Relaxed surfaces of CoNiSn2O6 (R-3)

Miller indices refer to the conventional cell with roughly a = 5.3 Å, c = 28.3 Å. A slab's termination, or an adsorbate's site, needn't be the most stable one. Unless it was free, the lattice is the bulk crystal's, which may come from another functional.

A (0001) slab with OH added as an adsorbate (Co2HNi2O13Sn4, net moment 1 μB), relaxed in r2SCAN+U with the first 6 atoms held:
22
Lattice="5.2825 0 0 -2.6413 4.5748 0 0 0 22.8764" pbc="T T F"
Co 0.002 0 6.408
O -0.874 1.671 6.708
O 1.634 2.984 6.712
O -0.755 4.497 6.71
Sn 2.642 1.525 7.659
Sn 0.001 3.051 8.012
O 3.431 0.112 9.004
O 1.019 1.55 9.004
O 3.474 2.917 9.001
Ni -2.64 4.574 9.893
Ni 2.638 1.526 10.491
O -0.778 1.423 11.38
O 1.808 3.208 11.353
O -1.035 4.531 11.35
Sn 0.007 3.058 12.337
Sn 0 0.008 12.721
O 0.929 1.603 13.578
O -1.666 3.085 13.647
O 0.828 4.472 13.616
Co 2.694 1.527 14.258
O 3.539 1.525 15.8
H -1.373 2.404 15.956

A (0001) slab with OH added as an adsorbate (Co2HNi2O13Sn4, net moment 1 μB), relaxed in r2SCAN+U with the first 6 atoms held:
22
Lattice="5.2825 0 0 -2.6413 4.5748 0 0 0 22.8764" pbc="T T F"
Co 0.002 0 6.408
O -0.874 1.671 6.708
O 1.634 2.984 6.712
O -0.755 4.497 6.71
Sn 2.642 1.525 7.659
Sn 0.001 3.051 8.012
O 3.431 0.112 9.006
O 1.019 1.549 9.003
O 3.474 2.917 9.003
Ni 0.002 0 9.892
Ni 2.638 1.522 10.489
O -0.773 1.419 11.371
O 1.806 3.201 11.36
O -1.035 4.527 11.353
Sn 0.004 3.053 12.338
Sn -0.003 0.004 12.719
O 0.9 1.6 13.586
O -1.672 3.066 13.643
O 0.818 4.498 13.605
Co 2.687 1.547 14.248
O 3.216 1.656 15.913
H 3.605 2.518 16.109

A (0001) slab with OH added as an adsorbate (Co2HNi2O13Sn4, net moment 3 μB), relaxed in r2SCAN+U with the first 6 atoms held:
22
Lattice="5.2825 0 0 -2.6413 4.5748 0 0 0 22.8764" pbc="T T F"
Co 0.002 0 6.408
O -0.874 1.671 6.708
O 1.634 2.984 6.712
O -0.755 4.497 6.71
Sn 2.642 1.525 7.659
Sn 0.001 3.051 8.012
O 3.43 0.112 9.004
O 1.02 1.549 9.002
O 3.474 2.918 9.003
Ni 0.001 0.002 9.89
Ni 2.64 1.524 10.491
O -0.765 1.414 11.361
O 1.793 3.197 11.36
O -1.035 4.535 11.362
Sn -0.004 3.051 12.346
Sn 2.635 4.572 12.713
O 0.867 1.596 13.624
O -1.684 3.028 13.605
O 0.827 4.515 13.614
Co 2.619 1.527 14.334
O 2.796 1.578 16.096
H 3.685 1.68 16.454

A (0001) slab with O added as an adsorbate (Co2Ni2O13Sn4, net moment 2 μB), relaxed in r2SCAN+U with the first 6 atoms held:
21
Lattice="5.2825 0 0 -2.6413 4.5748 0 0 0 22.8764" pbc="T T F"
Co 0.002 0 6.408
O -0.874 1.671 6.708
O 1.634 2.984 6.712
O -0.755 4.497 6.71
Sn 2.642 1.525 7.659
Sn 0.001 3.051 8.012
O 3.429 0.112 9.005
O 1.022 1.55 9.004
O 3.473 2.919 9.001
Ni 0.001 0.003 9.889
Ni 2.64 1.527 10.492
O -0.766 1.426 11.354
O 1.802 3.207 11.357
O -1.038 4.53 11.361
Sn 0.004 3.056 12.34
Sn -0.006 0.01 12.712
O 0.861 1.605 13.604
O -1.709 3.006 13.613
O 0.812 4.533 13.592
Co 2.647 1.56 14.359
O 2.524 1.262 16.04

A (0001) slab with O added as an adsorbate (Co2Ni2O13Sn4, net moment 4 μB), relaxed in r2SCAN+U with the first 6 atoms held:
21
Lattice="5.2825 0 0 -2.6413 4.5748 0 0 0 22.8764" pbc="T T F"
Co 0.002 0 6.408
O -0.874 1.671 6.708
O 1.634 2.984 6.712
O -0.755 4.497 6.71
Sn 2.642 1.525 7.659
Sn 0.001 3.051 8.012
O 3.431 0.112 9.004
O 1.02 1.549 9.003
O 3.474 2.919 9.003
Ni 0.001 0.002 9.892
Ni 2.64 1.525 10.49
O -0.77 1.415 11.361
O 1.799 3.199 11.362
O -1.032 4.535 11.362
Sn -0.001 3.051 12.343
Sn 5.28 0 12.717
O 0.839 1.604 13.62
O -1.675 3.045 13.618
O 0.83 4.506 13.618
Co 2.636 1.523 14.259
O 2.647 1.535 15.962

A (0001) slab with O2H added as an adsorbate (Co2HNi2O14Sn4, net moment 1 μB), relaxed in r2SCAN+U with the first 6 atoms held:
23
Lattice="5.2825 0 0 -2.6413 4.5748 0 0 0 22.8764" pbc="T T F"
Co 0.002 0 6.408
O -0.874 1.671 6.708
O 1.634 2.984 6.712
O -0.755 4.497 6.71
Sn 2.642 1.525 7.659
Sn 0.001 3.051 8.012
O 3.434 0.113 9.002
O 1.025 1.554 9.004
O 3.475 2.918 9.005
Ni 0.006 0.007 9.889
Ni 2.649 1.533 10.496
O -1.025 4.544 11.349
O -0.747 1.42 11.358
O 1.801 3.219 11.36
Sn 0.004 3.06 12.329
Sn 0.02 0.011 12.713
O 0.933 1.606 13.603
O -1.7 2.988 13.569
O 0.812 4.559 13.591
Co 2.655 1.486 14.345
O 2.295 0.707 15.949
O 3.687 1.128 15.986
H 3.67 1.94 16.522

A (0001) slab with O2H added as an adsorbate (Co2HNi2O14Sn4, net moment 3 μB), relaxed in r2SCAN+U with the first 6 atoms held:
23
Lattice="5.2825 0 0 -2.6413 4.5748 0 0 0 22.8764" pbc="T T F"
Co 0.002 0 6.408
O -0.874 1.671 6.708
O 1.634 2.984 6.712
O -0.755 4.497 6.71
Sn 2.642 1.525 7.659
Sn 0.001 3.051 8.012
O 3.432 0.111 9.003
O 1.021 1.548 9.002
O 3.474 2.918 9.002
Ni 0.003 0.001 9.892
Ni 2.643 1.523 10.489
O -0.77 1.412 11.365
O 1.806 3.199 11.363
O -1.024 4.532 11.361
Sn 0.004 3.048 12.344
Sn -2.633 4.572 12.716
O 0.851 1.605 13.612
O -1.67 3.049 13.631
O 0.831 4.506 13.621
Co 2.665 1.514 14.295
O 2.26 1.631 16.099
O 3.682 1.548 16.269
H -1.339 2.476 16.406

A (0001) slab with O2H added as an adsorbate (Co2HNi2O14Sn4, net moment 1 μB), relaxed in r2SCAN+U with the first 6 atoms held:
23
Lattice="5.2825 0 0 -2.6413 4.5748 0 0 0 22.8764" pbc="T T F"
Co 0.002 0 6.408
O -0.874 1.671 6.708
O 1.634 2.984 6.712
O -0.755 4.497 6.71
Sn 2.642 1.525 7.659
Sn 0.001 3.051 8.012
O 3.431 0.11 9.006
O 1.02 1.547 9.001
O 3.475 2.915 9.003
Ni -2.638 4.571 9.892
Ni 2.641 1.513 10.492
O -0.764 1.403 11.367
O 1.8 3.185 11.363
O -1.034 4.522 11.359
Sn -0.001 3.04 12.341
Sn 2.64 4.557 12.717
O 0.857 1.583 13.632
O -1.678 3.022 13.62
O 0.814 4.503 13.602
Co 2.614 1.504 14.291
O 2.226 1.677 16.021
O 3.638 1.542 16.162
H -1.339 2.464 16.245
